Relaxed structures from a DFT study of the reaction O-Hf(MeCp)2(OMe)* + H2O → O-Hf(MeCp)2(OH)* + MeOH (co-reactant's ligand exchange; following O-H* + Hf(MeCp)2Me(OMe) → O-Hf(MeCp)2(OMe)* + CH4; the grafted Hf is bonded to one O of the surface) on hydroxylated monoclinic HfO2(-111), with 2.3 terminal OH and 2.3 bridging OH per nm²

They can include metastable forms and reference structures, such as a clean host or a free molecule. Learned potentials proposed many of the starting structures, and made any amorphous part.

A slab (C12H26Hf37O79), relaxed in r2SCAN+rVV10 with the first 45 atoms held:
154
Lattice="11.8704 0 0 -4.9449 11.0328 0 0 0 30" pbc="T T F"
H 5.751 0.775 6.004
H 0.148 4.439 6
H 6.411 8.122 6.001
O 6.536 0.742 6.556
O 0.933 4.409 6.553
O 7.196 8.091 6.554
H 7.313 2.317 6.789
H 1.708 5.995 6.787
H -3.897 9.674 6.787
O 7.827 3.063 7.194
O 2.221 6.74 7.193
O -3.384 10.418 7.194
O 10.59 0.437 7.717
O 4.985 4.115 7.717
O -0.62 7.793 7.717
O 4.18 0.523 7.891
O -1.425 4.201 7.891
O 4.84 7.878 7.891
O 1.743 1.992 8.309
Hf 9.5 2.307 8.263
O 8.008 5.67 8.308
Hf 3.895 5.984 8.263
O 2.403 9.348 8.307
Hf -1.71 9.662 8.263
Hf 6.26 0.164 8.485
O 8.253 0.694 8.528
Hf 3.756 2.563 8.468
Hf 0.655 3.841 8.484
O 2.648 4.372 8.528
Hf -1.849 6.241 8.467
Hf 6.92 7.519 8.484
O -2.957 8.05 8.527
Hf 4.416 9.918 8.467
Hf 0.508 0.409 8.787
Hf 6.774 4.087 8.787
Hf 1.168 7.764 8.787
O 5.817 2.116 9.188
O 0.213 5.793 9.187
O 6.478 9.47 9.187
O -0.556 2.245 9.378
O 5.71 5.923 9.378
O 0.104 9.6 9.378
O 8.502 3.201 9.728
O 2.897 6.879 9.728
O -2.708 10.556 9.728
O 3.698 2.759 10.432
O -1.912 6.445 10.433
O 4.364 10.123 10.437
O 6.614 0.148 10.793
O 1.005 3.823 10.781
O 7.275 7.507 10.793
O 0.206 0.296 10.939
O 6.47 3.973 10.937
O 0.864 7.659 10.942
Hf 5.492 1.972 11.296
Hf -0.117 5.653 11.287
Hf 6.155 9.336 11.301
Hf -0.27 2.273 11.54
Hf 5.997 5.953 11.543
O 4.223 0.412 11.619
O -1.383 4.086 11.618
O 4.891 7.768 11.623
Hf 0.39 9.637 11.583
O 9.623 1.676 11.674
Hf 8.509 3.486 11.749
O 4.022 5.36 11.666
Hf 2.905 7.177 11.745
O -1.586 9.036 11.689
Hf -2.691 10.848 11.756
Hf 8.36 0.113 11.992
Hf 2.757 3.802 11.969
Hf -2.855 7.475 11.993
O 1.77 1.794 12.349
O 2.444 9.151 12.347
O 8.033 5.463 12.352
O 7.228 1.945 12.515
O 1.627 5.636 12.488
O -3.965 9.315 12.521
O 4.554 3.007 12.841
O -1.068 6.672 12.83
O 5.217 10.354 12.858
O -0.287 2.519 13.571
O 5.98 6.193 13.58
O 0.396 9.897 13.607
O 8.79 3.51 13.918
O 3.2 7.189 13.907
O 2.423 3.682 14.05
O -2.389 10.916 13.968
O -3.217 7.308 14.092
O 3.096 11.017 14.093
Hf 1.471 1.696 14.49
Hf 7.737 5.344 14.497
Hf 2.12 9.032 14.494
O -0.006 5.046 14.722
O 5.572 1.395 14.804
Hf 7.573 1.914 14.818
Hf 4.493 3.241 14.8
Hf 1.979 5.604 14.79
Hf -1.112 6.865 14.783
O 6.276 8.738 14.774
Hf -3.592 9.283 14.822
Hf 5.164 10.559 14.824
O 0.251 0.102 15.011
Hf -1.27 3.457 15.025
O 6.509 3.772 15.024
Hf 4.997 7.147 15.022
O 0.907 7.43 15.004
O -1.511 8.847 15.242
Hf -0.619 10.827 15.161
O 9.661 1.572 15.424
O 4.053 5.259 15.427
O 3.229 1.787 15.59
O -2.349 5.313 15.57
O 3.928 8.998 15.555
O 0.413 2.73 16.097
O 6.686 6.389 16.12
O 1.152 10.027 16.098
H 0.929 3.501 16.469
H 7.211 7.111 16.515
H 1.649 10.774 16.516
O 1.691 4.995 16.722
O 7.323 1.329 16.762
O -3.731 8.887 16.801
H 3.235 0.71 17.234
H 2.496 4.947 17.244
H 5.973 9.526 17.213
O -1.442 10.811 17.204
H 8.138 1.303 17.27
H -0.012 8.189 17.271
H 10.289 0.162 17.44
H -2.174 6.534 17.491
H 0.813 1.326 17.668
C 5.705 10.293 17.949
C -0.65 8.047 18.132
C -1.769 7.196 18.246
Hf -2.682 9.528 18.304
C 0.884 0.644 18.504
H 4.885 9.898 18.551
H 0.793 10.376 18.815
C 6.898 10.637 18.772
C -0.485 8.744 19.361
C 1.853 0.668 19.544
C -2.332 7.384 19.53
H 2.673 1.367 19.635
C 0.598 9.726 19.669
H 8.674 6.872 19.925
H 1.531 9.206 19.904
C 7.344 9.969 19.942
C -1.515 8.316 20.222
H 6.852 9.132 20.417
C -3.392 10.665 20.443
H 0.34 10.347 20.529
H -1.653 8.641 21.241
H -2.861 10.445 21.354

A slab (C12H26Hf37O79), relaxed in r2SCAN+rVV10 with the first 45 atoms held:
154
Lattice="11.8704 0 0 -4.9449 11.0328 0 0 0 30" pbc="T T F"
H 5.751 0.775 6.004
H 0.148 4.439 6
H 6.411 8.122 6.001
O 6.536 0.742 6.556
O 0.933 4.409 6.553
O 7.196 8.091 6.554
H 7.313 2.317 6.789
H 1.708 5.995 6.787
H -3.897 9.674 6.787
O 7.827 3.063 7.194
O 2.221 6.74 7.193
O -3.384 10.418 7.194
O 10.59 0.437 7.717
O 4.985 4.115 7.717
O -0.62 7.793 7.717
O 4.18 0.523 7.891
O -1.425 4.201 7.891
O 4.84 7.878 7.891
O 1.743 1.992 8.309
Hf 9.5 2.307 8.263
O 8.008 5.67 8.308
Hf 3.895 5.984 8.263
O 2.403 9.348 8.307
Hf -1.71 9.662 8.263
Hf 6.26 0.164 8.485
O 8.253 0.694 8.528
Hf 3.756 2.563 8.468
Hf 0.655 3.841 8.484
O 2.648 4.372 8.528
Hf -1.849 6.241 8.467
Hf 6.92 7.519 8.484
O -2.957 8.05 8.527
Hf 4.416 9.918 8.467
Hf 0.508 0.409 8.787
Hf 6.774 4.087 8.787
Hf 1.168 7.764 8.787
O 5.817 2.116 9.188
O 0.213 5.793 9.187
O 6.478 9.47 9.187
O -0.556 2.245 9.378
O 5.71 5.923 9.378
O 0.104 9.6 9.378
O 8.502 3.201 9.728
O 2.897 6.879 9.728
O -2.708 10.556 9.728
O 3.701 2.765 10.434
O -1.91 6.448 10.431
O 4.364 10.123 10.437
O 6.614 0.149 10.795
O 1.008 3.825 10.782
O 7.275 7.506 10.79
O 0.206 0.297 10.94
O 6.469 3.973 10.937
O 0.864 7.66 10.945
Hf 5.493 1.974 11.297
Hf -0.114 5.654 11.286
Hf 6.154 9.334 11.297
Hf -0.269 2.275 11.538
Hf 5.997 5.953 11.543
O 4.222 0.414 11.613
O -1.384 4.088 11.606
O 4.889 7.767 11.618
Hf 0.39 9.641 11.592
O 9.624 1.676 11.68
Hf 8.51 3.487 11.747
O 4.022 5.359 11.672
Hf 2.904 7.176 11.746
O -1.584 9.037 11.695
Hf -2.691 10.849 11.754
Hf 8.361 0.112 11.992
Hf 2.759 3.801 11.976
Hf -2.854 7.474 11.989
O 1.773 1.795 12.347
O 8.031 5.463 12.348
O 2.442 9.151 12.351
O 7.231 1.947 12.518
O 1.629 5.635 12.493
O -3.967 9.312 12.513
O 4.555 3.001 12.849
O -1.07 6.667 12.828
O 5.214 10.342 12.858
O -0.281 2.542 13.563
O 5.983 6.203 13.581
O 0.409 9.932 13.617
O 8.796 3.52 13.914
O 3.204 7.193 13.911
O -2.39 10.909 13.956
O 2.429 3.68 14.063
O -3.222 7.307 14.088
O 3.102 11.019 14.093
Hf 1.472 1.695 14.486
Hf 7.739 5.346 14.493
Hf 2.122 9.039 14.498
O 0 5.056 14.729
O 5.588 1.397 14.818
Hf 7.586 1.922 14.809
Hf 4.493 3.224 14.81
Hf 1.985 5.607 14.795
Hf -1.114 6.873 14.779
O 6.28 8.739 14.797
Hf -3.589 9.287 14.799
Hf 5.167 10.561 14.822
O 0.246 0.108 14.972
Hf -1.263 3.468 15.022
O 6.511 3.774 15.021
Hf 4.997 7.147 15.027
O 0.91 7.439 15.01
O -1.505 8.854 15.201
Hf -0.636 10.857 15.171
O 9.669 1.579 15.409
O 4.059 5.258 15.429
O 3.235 1.735 15.563
O -2.348 5.322 15.57
O 3.932 9.001 15.563
O 0.413 2.73 16.092
O 6.691 6.387 16.128
O 1.192 10.043 16.119
H 0.926 3.495 16.474
H 7.21 7.115 16.513
H 1.705 10.819 16.479
O 1.696 5.014 16.731
O 7.353 1.318 16.754
O -3.668 8.982 16.79
H 8.18 1.277 17.242
H 2.503 4.949 17.248
H -0.219 7.482 17.289
H 6.04 9.708 17.272
O -1.074 10.562 17.326
H 10.553 0.413 17.405
H -0.211 10.138 17.47
H 1.211 1.335 17.572
H -2.678 6.375 17.663
C 5.874 10.543 17.966
C -0.868 7.571 18.153
Hf -2.581 9.483 18.313
C 1.207 0.69 18.437
C -2.135 6.992 18.364
H 1.341 9.129 18.582
H 5.033 10.275 18.609
C -4.757 10.799 18.756
C -0.497 8.302 19.316
C 2.174 0.67 19.474
H 3.073 1.267 19.507
C 0.806 9.005 19.525
C -2.581 7.39 19.646
H 0.675 9.991 19.979
C -4.377 10.149 19.956
H 8.361 7.097 20.112
C -1.554 8.175 20.238
H 1.449 8.422 20.189
C -3.169 10.743 20.42
H 6.921 9.39 20.47
H -1.568 8.589 21.233
H -2.658 10.506 21.338
